Relaxed structures: F-43m SiC(100) on Fm-3m BaO(100)

8 cells of SiC(100) on 5 of BaO(100), with [001] along [01-3]; the film is strained by +0.2% and +0.2% in the plane and −0.1% along its normal. The learned potential PET-MAD placed the film on the substrate, for up to three pairs of terminations. DFT then relaxed up to 6 Å on each side of the interface, with the rest of the substrate held and the rest of the film rigid, and the same atoms of each slab alone.

The interface (35 Ba, 72 C, 35 O and 72 Si atoms), relaxed in r2SCAN+rVV10:
214
Lattice="3.9007 7.8013 0 -7.8013 3.9007 0 0 0 51.84" pbc="T T F"
Ba -3.901 3.9 6.552
Ba 0 3.9 6.552
Ba -3.901 7.8 6.552
Ba -0.001 7.8 6.552
Ba 3.9 7.8 6.552
O -1.955 1.942 6.69
O -5.856 5.843 6.69
O -1.955 5.843 6.69
O 1.946 5.843 6.69
O -1.955 9.743 6.69
O -0.007 0.004 9.223
O -3.908 3.905 9.223
O -0.007 3.905 9.223
O -3.908 7.806 9.223
O -0.007 7.806 9.223
Ba -1.947 1.954 9.281
Ba -5.848 5.855 9.281
Ba -1.947 5.855 9.281
Ba 1.953 5.855 9.281
Ba -1.947 9.755 9.281
Ba 0 0 12.062
O -1.95 1.95 12.062
Ba -3.901 3.901 12.062
Ba 0 3.901 12.062
O -5.851 5.851 12.062
O -1.95 5.851 12.062
O 1.95 5.851 12.062
Ba -3.901 7.801 12.062
Ba 0 7.801 12.062
O -1.95 9.752 12.062
O 0 0 14.82
Ba -1.95 1.95 14.82
O -3.901 3.901 14.82
O 0 3.901 14.82
Ba -5.851 5.851 14.82
Ba -1.95 5.851 14.82
Ba 1.95 5.851 14.82
O -3.901 7.801 14.82
O 0 7.801 14.82
Ba -1.95 9.752 14.82
Ba 0 0 17.578
O -1.95 1.95 17.578
Ba -3.901 3.901 17.578
Ba 0 3.901 17.578
O -5.851 5.851 17.578
O -1.95 5.851 17.578
O 1.95 5.851 17.578
Ba -3.901 7.801 17.578
Ba 0 7.801 17.578
O -1.95 9.752 17.578
Ba -2 1.981 20.328
O -3.94 3.856 20.348
O 0.02 3.901 20.335
Ba -5.838 5.808 20.348
Ba 1.985 5.848 20.33
Ba -1.959 5.89 20.346
Ba -1.943 9.76 20.291
O -3.851 7.863 20.433
O -0.054 7.854 20.446
O -3.855 11.666 20.475
O -1.951 2.008 22.854
O -5.802 5.766 22.895
O -1.885 5.864 22.883
O 1.976 5.854 22.872
Ba 0.015 3.893 23.065
Ba -0.186 0.227 23.223
Ba 0.154 7.587 23.262
Ba -4.143 7.663 23.303
Ba -3.633 4.103 23.39
O -1.961 9.898 24.444
C -3.664 6.117 25.744
C 1.814 7.929 25.734
C -1.952 9.868 25.678
C 0.205 3.796 25.905
Si -4.149 2.639 26.781
Si -1.32 3.624 26.839
Si 1.548 4.584 26.836
Si -2.261 6.555 26.807
Si 0.418 7.456 26.834
Si -3.611 9.326 26.804
Si -0.873 0.563 26.921
Si -4.894 5.708 26.901
C -0.95 2.111 27.931
C -4.824 4.087 27.85
C -1.86 5.062 27.941
C -5.756 6.995 27.931
C -2.854 8.006 27.936
C 0.023 8.969 27.943
C -3.861 10.918 27.857
C 1.017 6.026 27.951
Si -2.423 1.64 29.028
Si 0.554 2.603 28.978
Si -6.29 3.607 28.95
Si -3.331 4.584 28.992
Si -0.422 5.532 29.025
Si 2.465 6.524 29.01
Si -4.296 7.501 29.026
Si -1.426 8.508 29.013
C -2.88 3.118 30.096
C 0.064 4.063 30.094
C -6.769 5.051 30.075
C -3.839 6.029 30.099
C -0.923 7.019 30.096
C 2.002 7.987 30.104
C -4.815 8.968 30.095
C -1.909 9.967 30.088
Si -0.429 0.675 31.174
Si -4.344 2.632 31.177
Si -1.404 3.598 31.176
Si 1.516 4.57 31.176
Si -5.31 5.546 31.171
Si -2.376 6.525 31.18
Si 0.534 7.498 31.181
Si -3.356 9.46 31.178
C -0.921 2.138 32.266
C -4.822 4.088 32.266
C -1.896 5.063 32.266
C 1.029 6.038 32.266
C -5.797 7.013 32.266
C -2.871 7.989 32.266
C 0.054 8.964 32.266
C -3.846 10.914 32.266
Si -2.384 1.65 33.352
Si 0.542 2.625 33.352
Si -6.284 3.6 33.352
Si -3.359 4.575 33.352
Si -0.433 5.551 33.352
Si 2.492 6.526 33.352
Si -4.334 7.501 33.352
Si -1.408 8.476 33.352
C -2.871 3.113 34.439
C 0.054 4.088 34.439
C -6.772 5.063 34.439
C -3.846 6.038 34.439
C -0.921 7.013 34.439
C 2.005 7.989 34.439
C -4.822 8.964 34.439
C -1.896 9.939 34.439
Si -0.433 0.675 35.525
Si -4.334 2.625 35.525
Si -1.408 3.6 35.525
Si 1.517 4.575 35.525
Si -5.309 5.551 35.525
Si -2.384 6.526 35.525
Si 0.542 7.501 35.525
Si -3.359 9.451 35.525
C -0.921 2.138 36.611
C -4.822 4.088 36.611
C -1.896 5.063 36.611
C 1.029 6.038 36.611
C -5.797 7.013 36.611
C -2.871 7.989 36.611
C 0.054 8.964 36.611
C -3.846 10.914 36.611
Si -2.384 1.65 37.697
Si 0.542 2.625 37.697
Si -6.284 3.6 37.697
Si -3.359 4.575 37.697
Si -0.433 5.551 37.697
Si 2.492 6.526 37.697
Si -4.334 7.501 37.697
Si -1.408 8.476 37.697
C -2.871 3.113 38.784
C 0.054 4.088 38.784
C -6.772 5.063 38.784
C -3.846 6.038 38.784
C -0.921 7.013 38.784
C 2.005 7.989 38.784
C -4.822 8.964 38.784
C -1.896 9.939 38.784
Si -0.434 0.675 39.861
Si -4.335 2.625 39.861
Si -1.408 3.598 39.86
Si 1.516 4.576 39.861
Si -5.309 5.548 39.86
Si -2.384 6.526 39.861
Si 0.542 7.499 39.86
Si -3.358 9.449 39.86
C -0.921 2.137 40.957
C -4.822 4.087 40.957
C -1.896 5.062 40.951
C 1.029 6.037 40.957
C -5.797 7.012 40.951
C -2.872 7.988 40.957
C 0.054 8.962 40.951
C -3.847 10.913 40.951
Si -2.396 1.646 42.028
Si 0.552 2.628 42.029
Si -6.296 3.597 42.028
Si -3.349 4.579 42.029
Si -0.445 5.547 42.028
Si 2.502 6.529 42.029
Si -4.346 7.497 42.028
Si -1.399 8.479 42.029
C -2.874 3.113 43.126
C 0.052 4.088 43.125
C -6.775 5.063 43.126
C -3.849 6.039 43.125
C -0.924 7.013 43.126
C 2.002 7.989 43.125
C -4.824 8.964 43.126
C -1.898 9.939 43.125
Si -0.518 0.923 44.18
Si -4.419 2.874 44.18
Si -1.323 3.341 44.166
Si 1.432 4.824 44.18
Si -5.223 5.292 44.166
Si -2.468 6.774 44.18
Si 0.628 7.242 44.166
Si -3.273 9.193 44.166
C -0.92 2.139 45.329
C -4.821 4.089 45.329
C 1.03 6.04 45.329
C -2.87 7.99 45.329

The strained slab of F-43m SiC(100) alone (72 C and 72 Si atoms), relaxed in r2SCAN+rVV10:
144
Lattice="3.9007 7.8013 0 -7.8013 3.9007 0 0 0 33.6" pbc="T T F"
C -0.077 4.518 7.062
C -3.978 6.468 7.062
C 1.872 8.418 7.062
C -2.028 10.369 7.062
Si -0.65 0.604 8.127
Si -4.551 2.555 8.127
Si -1.172 3.68 8.127
Si 1.301 4.505 8.127
Si -5.073 5.631 8.127
Si -2.6 6.455 8.127
Si 0.778 7.581 8.127
Si -3.122 9.531 8.127
C -0.879 2.151 9.194
C -4.78 4.102 9.194
C -1.918 5.055 9.194
C 1.072 6.052 9.194
C -5.819 7.006 9.194
C -2.83 8.002 9.194
C 0.032 8.957 9.194
C -3.868 10.907 9.194
Si -2.377 1.662 10.261
Si 0.554 2.622 10.301
Si -6.277 3.612 10.261
Si -3.346 4.572 10.301
Si -0.426 5.563 10.261
Si 2.505 6.522 10.301
Si -4.327 7.513 10.261
Si -1.396 8.472 10.301
C -2.859 3.111 11.372
C 0.061 4.099 11.363
C -6.76 5.061 11.372
C -3.839 6.049 11.364
C -0.909 7.011 11.373
C 2.012 8 11.364
C -4.81 8.961 11.372
C -1.888 9.95 11.364
Si -0.426 0.678 12.454
Si -4.327 2.628 12.454
Si -1.396 3.606 12.455
Si 1.524 4.579 12.454
Si -5.297 5.556 12.455
Si -2.377 6.529 12.455
Si 0.555 7.506 12.454
Si -3.346 9.456 12.454
C -0.911 2.142 13.541
C -4.812 4.092 13.541
C -1.886 5.067 13.541
C 1.039 6.043 13.541
C -5.787 7.018 13.541
C -2.862 7.993 13.541
C 0.064 8.968 13.541
C -3.837 10.918 13.541
Si -2.374 1.654 14.627
Si 0.551 2.63 14.627
Si -6.275 3.605 14.627
Si -3.349 4.58 14.627
Si -0.424 5.555 14.627
Si 2.502 6.53 14.627
Si -4.324 7.505 14.627
Si -1.399 8.481 14.627
C -2.862 3.117 15.714
C 0.064 4.092 15.714
C -6.762 5.067 15.714
C -3.837 6.043 15.714
C -0.911 7.018 15.714
C 2.014 7.993 15.714
C -4.812 8.968 15.714
C -1.886 9.943 15.714
Si -0.424 0.679 16.8
Si -4.324 2.63 16.8
Si -1.399 3.605 16.8
Si 1.527 4.58 16.8
Si -5.3 5.555 16.8
Si -2.374 6.53 16.8
Si 0.551 7.505 16.8
Si -3.349 9.456 16.8
C -0.911 2.142 17.886
C -4.812 4.092 17.886
C -1.886 5.067 17.886
C 1.039 6.043 17.886
C -5.787 7.018 17.886
C -2.862 7.993 17.886
C 0.064 8.968 17.886
C -3.837 10.918 17.886
Si -2.374 1.654 18.973
Si 0.551 2.63 18.973
Si -6.275 3.605 18.973
Si -3.349 4.58 18.973
Si -0.424 5.555 18.973
Si 2.502 6.53 18.973
Si -4.324 7.505 18.973
Si -1.399 8.481 18.973
C -2.862 3.117 20.059
C 0.064 4.092 20.059
C -6.762 5.067 20.059
C -3.837 6.043 20.059
C -0.911 7.018 20.059
C 2.014 7.993 20.059
C -4.812 8.968 20.059
C -1.886 9.943 20.059
Si -0.424 0.679 21.136
Si -4.325 2.63 21.136
Si -1.399 3.603 21.135
Si 1.526 4.58 21.136
Si -5.299 5.553 21.135
Si -2.374 6.531 21.136
Si 0.552 7.503 21.135
Si -3.349 9.454 21.135
C -0.912 2.141 22.232
C -4.812 4.091 22.232
C -1.887 5.066 22.226
C 1.038 6.042 22.232
C -5.787 7.016 22.226
C -2.862 7.992 22.232
C 0.063 8.967 22.226
C -3.837 10.917 22.226
Si -2.386 1.651 23.303
Si 0.561 2.633 23.304
Si -6.287 3.601 23.303
Si -3.34 4.583 23.304
Si -0.436 5.551 23.303
Si 2.511 6.534 23.304
Si -4.336 7.502 23.303
Si -1.389 8.484 23.304
C -2.864 3.117 24.401
C 0.062 4.093 24.4
C -6.765 5.068 24.401
C -3.839 6.043 24.4
C -0.914 7.018 24.401
C 2.012 7.993 24.4
C -4.815 8.968 24.401
C -1.889 9.944 24.4
Si -1.313 3.346 25.441
Si -5.214 5.296 25.441
Si 0.637 7.247 25.441
Si -3.264 9.197 25.441
Si -0.508 0.928 25.455
Si -4.409 2.878 25.455
Si 1.442 4.828 25.455
Si -2.459 6.779 25.455
C -0.911 2.143 26.604
C -4.811 4.094 26.604
C 1.04 6.044 26.604
C -2.861 7.994 26.604

The interface (35 Ba, 72 C, 35 O and 72 Si atoms), relaxed in r2SCAN+rVV10:
214
Lattice="3.9007 7.8013 0 -7.8013 3.9007 0 0 0 53.76" pbc="T T F"
Ba -3.901 3.9 6.783
Ba 0 3.9 6.783
Ba -3.901 7.8 6.783
Ba -0.001 7.8 6.783
Ba 3.9 7.8 6.783
O -1.955 1.942 6.921
O -5.856 5.843 6.921
O -1.955 5.843 6.921
O 1.946 5.843 6.921
O -1.955 9.743 6.921
O -0.007 0.004 9.454
Ba -1.947 1.954 9.512
O -3.908 3.905 9.454
O -0.007 3.905 9.454
Ba -5.848 5.855 9.512
Ba -1.947 5.855 9.512
Ba 1.953 5.855 9.512
O -3.908 7.806 9.454
O -0.007 7.806 9.454
Ba -1.947 9.755 9.512
Ba 0 0 12.293
O -1.95 1.95 12.293
Ba -3.901 3.901 12.293
Ba 0 3.901 12.293
O -5.851 5.851 12.293
O -1.95 5.851 12.293
O 1.95 5.851 12.293
Ba -3.901 7.801 12.293
Ba 0 7.801 12.293
O -1.95 9.752 12.293
O 0 0 15.051
Ba -1.95 1.95 15.051
O -3.901 3.901 15.051
O 0 3.901 15.051
Ba -5.851 5.851 15.051
Ba -1.95 5.851 15.051
Ba 1.95 5.851 15.051
O -3.901 7.801 15.051
O 0 7.801 15.051
Ba -1.95 9.752 15.051
Ba 0 0 17.809
O -1.95 1.95 17.809
Ba -3.901 3.901 17.809
Ba 0 3.901 17.809
O -5.851 5.851 17.809
O -1.95 5.851 17.809
O 1.95 5.851 17.809
Ba -3.901 7.801 17.809
Ba 0 7.801 17.809
O -1.95 9.752 17.809
Ba -1.929 1.942 20.596
O -7.793 3.898 20.62
O -3.896 3.907 20.631
O 0.004 3.897 20.642
Ba -1.933 5.846 20.596
Ba 1.951 5.847 20.625
Ba -5.866 5.863 20.62
O -3.9 7.804 20.642
O 0.005 7.799 20.593
Ba -1.956 9.757 20.585
O -1.928 1.913 23.131
O -1.948 5.85 23.139
O -1.939 9.769 23.129
O 1.922 5.823 23.184
O -5.825 5.857 23.181
Ba -3.904 3.899 23.33
Ba -3.865 7.807 23.381
Ba 0.018 7.814 23.373
Ba -0.027 3.891 23.478
Ba -3.892 11.692 23.461
Si -2.495 3.626 26.604
Si -4.432 9.522 26.586
Si -0.775 7.47 26.843
Si -6.987 5.393 26.85
C 0.637 2.867 28.08
C -6.304 4.198 28.088
C -0.462 6.151 28.099
C -1.313 8.703 28.106
C -2.551 2.739 28.223
C -3.08 4.328 28.217
C 2.771 6.279 28.215
C -4.505 8.6 28.205
Si -0.886 2.629 29.146
Si -4.761 4.441 29.106
Si -1.821 5.427 29.146
Si 1.095 6.385 29.113
Si -5.781 7.498 29.099
Si -2.839 8.472 29.144
Si 0.07 9.454 29.119
Si -3.767 11.271 29.146
C -0.434 1.08 30.181
C -5.21 5.991 30.156
C -2.39 6.929 30.185
C 0.642 7.939 30.16
C -4.347 3.032 30.289
C -1.305 4.043 30.304
C 1.508 4.973 30.286
C -3.255 9.888 30.304
Si -2.828 3.534 31.322
Si -6.72 5.487 31.264
Si -3.805 6.458 31.317
Si -0.87 7.435 31.266
Si 2.051 8.409 31.316
Si -4.779 9.383 31.321
Si 0.106 4.51 31.383
Si -1.847 10.36 31.384
C -2.338 2.071 32.407
C 0.598 3.026 32.413
C -6.243 4.044 32.412
C -3.314 4.996 32.408
C -0.391 5.994 32.413
C 2.538 6.946 32.407
C -4.289 7.921 32.408
C -1.352 8.876 32.413
Si -0.874 2.558 33.496
Si -4.774 4.509 33.496
Si -1.849 5.484 33.496
Si 1.077 6.459 33.496
Si -5.75 7.434 33.496
Si -2.824 8.409 33.496
Si 0.101 9.385 33.496
Si -3.799 11.335 33.496
C -0.386 1.096 34.582
C -4.287 3.046 34.582
C -1.361 4.021 34.582
C 1.564 4.996 34.582
C -5.262 5.972 34.582
C -2.337 6.947 34.582
C 0.589 7.922 34.582
C -3.312 9.872 34.582
Si -2.824 3.534 35.668
Si 0.101 4.509 35.668
Si -6.725 5.484 35.668
Si -3.799 6.459 35.668
Si -0.874 7.434 35.668
Si 2.052 8.409 35.668
Si -4.774 9.385 35.668
Si -1.849 10.36 35.668
C -2.337 2.071 36.755
C 0.589 3.046 36.755
C -6.237 4.021 36.755
C -3.312 4.996 36.755
C -0.386 5.971 36.755
C 2.539 6.947 36.755
C -4.287 7.922 36.755
C -1.361 8.897 36.755
Si -0.874 2.558 37.841
Si -4.774 4.509 37.841
Si -1.849 5.484 37.841
Si 1.077 6.459 37.841
Si -5.75 7.434 37.841
Si -2.824 8.409 37.841
Si 0.101 9.385 37.841
Si -3.799 11.335 37.841
C -0.386 1.096 38.927
C -4.287 3.046 38.927
C -1.361 4.021 38.927
C 1.564 4.996 38.927
C -5.262 5.972 38.927
C -2.337 6.947 38.927
C 0.589 7.922 38.927
C -3.312 9.872 38.927
Si -2.824 3.534 40.014
Si 0.101 4.509 40.014
Si -6.725 5.484 40.014
Si -3.799 6.459 40.014
Si -0.874 7.434 40.014
Si 2.052 8.409 40.014
Si -4.774 9.385 40.014
Si -1.849 10.36 40.014
C -2.351 2.066 41.098
C 0.602 3.051 41.097
C -6.252 4.016 41.098
C -3.299 5.001 41.097
C -0.401 5.966 41.098
C 2.553 6.951 41.097
C -4.301 7.917 41.098
C -1.348 8.902 41.097
Si -0.874 2.558 42.145
Si -4.775 4.508 42.145
Si 1.076 6.459 42.145
Si -2.825 8.409 42.145
Si -1.85 5.484 42.216
Si -5.75 7.434 42.216
Si 0.101 9.385 42.216
Si -3.8 11.335 42.216
C -0.413 1.174 43.276
C -4.314 3.124 43.276
C -1.336 3.942 43.276
C 1.537 5.075 43.276
C -5.237 5.893 43.276
C -2.364 7.025 43.276
C 0.614 7.843 43.276
C -3.286 9.793 43.276
Si -2.825 3.534 44.38
Si 0.101 4.509 44.38
Si -6.726 5.484 44.38
Si -3.8 6.46 44.38
Si -0.875 7.435 44.38
Si 2.051 8.41 44.38
Si -4.776 9.385 44.38
Si -1.849 10.36 44.38
C -2.969 1.86 45.316
C 1.221 3.258 45.316
C -6.87 3.811 45.316
C -2.68 5.208 45.316
C -1.018 5.761 45.316
C 3.171 7.158 45.316
C -4.919 7.711 45.316
C -0.73 9.109 45.316
Si -1.856 5.493 46.956
Si -5.756 7.443 46.956
Si 0.094 9.393 46.956
Si -3.806 11.344 46.956

The strained slab of F-43m SiC(100) alone (72 C and 72 Si atoms), relaxed in r2SCAN+rVV10:
144
Lattice="3.9007 7.8013 0 -7.8013 3.9007 0 0 0 33.6" pbc="T T F"
Si -2.826 3.527 6.574
Si -6.726 5.476 6.574
Si -0.875 7.427 6.573
Si -4.777 9.378 6.575
C 0.81 2.366 8.24
C -2.564 2.734 8.24
C -3.091 4.319 8.24
C -6.465 4.683 8.239
C 2.759 6.269 8.24
C -0.612 6.634 8.239
C -1.141 8.218 8.239
C -4.515 8.586 8.241
Si -0.877 2.551 9.163
Si -4.778 4.5 9.164
Si -1.851 5.477 9.165
Si 1.073 6.451 9.165
Si -5.753 7.426 9.164
Si -2.827 8.402 9.164
Si 0.098 9.377 9.164
Si -3.803 11.327 9.165
C -0.474 1.061 10.272
C -4.374 3.01 10.273
C -1.28 4.041 10.272
C 1.477 4.96 10.273
C -5.182 5.991 10.273
C -2.423 6.912 10.273
C 0.669 7.942 10.272
C -3.231 9.892 10.274
Si -2.827 3.526 11.325
Si -6.729 5.476 11.325
Si -0.876 7.426 11.325
Si -4.778 9.377 11.325
Si 0.098 4.501 11.406
Si -3.802 6.452 11.405
Si 2.048 8.402 11.405
Si -1.852 10.352 11.406
C -2.345 2.078 12.453
C 0.591 3.024 12.453
C -6.245 4.028 12.453
C -3.31 4.975 12.453
C -0.394 5.978 12.454
C 2.541 6.925 12.453
C -4.295 7.929 12.453
C -1.36 8.875 12.453
Si -0.877 2.55 13.54
Si -4.777 4.501 13.54
Si -1.852 5.476 13.54
Si 1.074 6.451 13.54
Si -5.753 7.426 13.54
Si -2.827 8.401 13.54
Si 0.098 9.377 13.54
Si -3.802 11.327 13.54
C -0.389 1.088 14.626
C -4.29 3.038 14.626
C -1.364 4.013 14.626
C 1.561 4.988 14.626
C -5.265 5.963 14.626
C -2.34 6.939 14.626
C 0.586 7.914 14.626
C -3.315 9.864 14.626
Si -2.827 3.526 15.713
Si 0.098 4.501 15.713
Si -6.728 5.476 15.713
Si -3.802 6.451 15.713
Si -0.877 7.426 15.713
Si 2.049 8.401 15.713
Si -4.777 9.377 15.713
Si -1.852 10.352 15.713
C -2.34 2.063 16.799
C 0.586 3.038 16.799
C -6.24 4.013 16.799
C -3.315 4.988 16.799
C -0.389 5.963 16.799
C 2.536 6.939 16.799
C -4.29 7.914 16.799
C -1.364 8.889 16.799
Si -0.877 2.55 17.885
Si -4.777 4.501 17.885
Si -1.852 5.476 17.885
Si 1.074 6.451 17.885
Si -5.753 7.426 17.885
Si -2.827 8.401 17.885
Si 0.098 9.377 17.885
Si -3.802 11.327 17.885
C -0.389 1.088 18.971
C -4.29 3.038 18.971
C -1.364 4.013 18.971
C 1.561 4.988 18.971
C -5.265 5.963 18.971
C -2.34 6.939 18.971
C 0.586 7.914 18.971
C -3.315 9.864 18.971
Si -2.827 3.526 20.058
Si 0.098 4.501 20.058
Si -6.728 5.476 20.058
Si -3.802 6.451 20.058
Si -0.877 7.426 20.058
Si 2.049 8.401 20.058
Si -4.777 9.377 20.058
Si -1.852 10.352 20.058
C -2.354 2.058 21.142
C 0.599 3.043 21.142
C -6.255 4.008 21.142
C -3.302 4.993 21.142
C -0.404 5.958 21.142
C 2.55 6.943 21.142
C -4.304 7.909 21.142
C -1.351 8.894 21.142
Si -0.877 2.55 22.19
Si -4.778 4.5 22.19
Si 1.073 6.451 22.19
Si -2.828 8.401 22.19
Si -1.853 5.476 22.26
Si -5.753 7.426 22.26
Si 0.098 9.377 22.26
Si -3.803 11.327 22.26
C -0.416 1.166 23.32
C -4.317 3.116 23.32
C -1.339 3.934 23.32
C 1.534 5.067 23.32
C -5.24 5.885 23.32
C -2.367 7.017 23.32
C 0.611 7.835 23.32
C -3.289 9.785 23.32
Si -2.828 3.526 24.424
Si 0.098 4.501 24.424
Si -6.729 5.476 24.424
Si -3.803 6.452 24.424
Si -0.878 7.427 24.424
Si 2.048 8.402 24.424
Si -4.779 9.377 24.424
Si -1.852 10.352 24.424
C -2.972 1.852 25.36
C 1.218 3.25 25.361
C -6.873 3.803 25.36
C -2.683 5.2 25.361
C -1.022 5.753 25.36
C 3.168 7.15 25.361
C -4.922 7.703 25.36
C -0.733 9.101 25.361
Si -1.859 5.485 27
Si -5.76 7.435 27
Si 0.092 9.385 27
Si -3.809 11.335 27
